Relaxed structures: R-3m Bi2Se3(0001) on I-4 InPS4(100)

7 cells of Bi2Se3(0001) on 2 of InPS4(100), with [41-50] along [011]; the film is strained by +2.7% and −4.7% in the plane and +1.2% along its normal. The learned potential PET-MAD placed the film on the substrate, for up to three pairs of terminations. DFT then relaxed up to 6 Å on each side of the interface, with the rest of the substrate held and the rest of the film rigid, and the same atoms of each slab alone.

The strained slab of R-3m Bi2Se3(0001) alone (42 Bi and 63 Se atoms), relaxed in r2SCAN+rVV10:
105
Lattice="5.6373 9.0581 0 -5.6373 9.0581 0 0 0 40.32" pbc="T T F"
Se -1.186 3.456 6.818
Se 2.034 6.04 6.817
Se -1.995 7.337 6.818
Se 5.256 8.631 6.822
Se 1.23 9.926 6.819
Se -2.799 11.221 6.82
Se 0.422 13.806 6.818
Bi 0.459 1.76 8.378
Bi -0.347 5.641 8.377
Bi 2.874 8.227 8.378
Bi -1.153 9.522 8.375
Bi 2.071 12.111 8.377
Bi -1.958 13.406 8.379
Bi 1.264 15.991 8.38
Se 1.333 3.956 10.332
Se -2.691 5.249 10.331
Se 0.527 7.838 10.331
Se -3.497 9.133 10.332
Se 3.75 10.424 10.332
Se -0.277 11.719 10.33
Se -1.082 15.602 10.333
Bi -1.008 3.573 12.265
Bi 2.213 6.161 12.265
Bi -1.813 7.455 12.265
Bi 5.435 8.749 12.265
Bi 1.408 10.043 12.265
Bi -2.619 11.337 12.265
Bi 0.603 13.925 12.265
Se 0.631 1.873 13.844
Se -0.174 5.755 13.844
Se -4.201 7.049 13.844
Se 3.047 8.343 13.844
Se -0.979 9.637 13.844
Se 2.242 12.225 13.844
Se -1.785 13.519 13.844
Se 1.335 3.948 16.628
Se -2.692 5.242 16.628
Se 0.529 7.83 16.628
Se -3.497 9.124 16.628
Se 3.751 10.418 16.628
Se -0.276 11.713 16.628
Se -1.081 15.595 16.628
Bi -1.049 3.541 18.206
Bi 2.173 6.129 18.206
Bi -1.854 7.423 18.206
Bi 5.394 8.717 18.206
Bi 1.367 10.011 18.206
Bi -2.659 11.305 18.206
Bi 0.562 13.893 18.206
Se 0.583 1.833 20.161
Se -0.222 5.715 20.161
Se -4.249 7.01 20.161
Se 2.999 8.303 20.161
Se -1.028 9.598 20.161
Se 2.194 12.186 20.161
Se -1.833 13.48 20.161
Bi 1.408 4.004 22.118
Bi -2.619 5.298 22.118
Bi 0.603 7.886 22.118
Bi -3.424 9.181 22.118
Bi 3.824 10.475 22.118
Bi -0.203 11.769 22.118
Bi -1.008 15.651 22.118
Se -0.979 3.598 23.697
Se 2.242 6.186 23.697
Se -1.785 7.48 23.697
Se 1.437 10.068 23.697
Se -2.59 11.362 23.697
Se 0.631 13.95 23.697
Se -0.174 17.832 23.697
Se 0.529 1.792 26.482
Se -0.276 5.674 26.482
Se -4.302 6.968 26.482
Se 2.946 8.262 26.482
Se -1.081 9.556 26.482
Se 2.14 12.144 26.482
Se -1.886 13.438 26.482
Bi 1.367 3.972 28.06
Bi -2.659 5.266 28.06
Bi 0.562 7.854 28.06
Bi -3.465 9.148 28.06
Bi 3.783 10.442 28.06
Bi -0.243 11.736 28.06
Bi -1.049 15.618 28.06
Se -0.978 3.589 29.989
Se 2.243 6.177 29.989
Se -1.784 7.471 29.989
Se 1.438 10.059 29.989
Se -2.589 11.353 29.989
Se 0.632 13.941 29.989
Se -0.173 17.823 29.989
Bi 0.696 1.906 31.942
Bi -0.109 5.788 31.942
Bi -4.136 7.082 31.942
Bi 3.112 8.376 31.942
Bi -0.915 9.67 31.942
Bi 2.307 12.258 31.942
Bi -1.72 13.552 31.942
Se 1.539 4.092 33.503
Se -2.488 5.386 33.503
Se 0.734 7.974 33.503
Se -3.293 9.268 33.503
Se 3.955 10.562 33.503
Se -0.072 11.857 33.503
Se -0.877 15.739 33.503
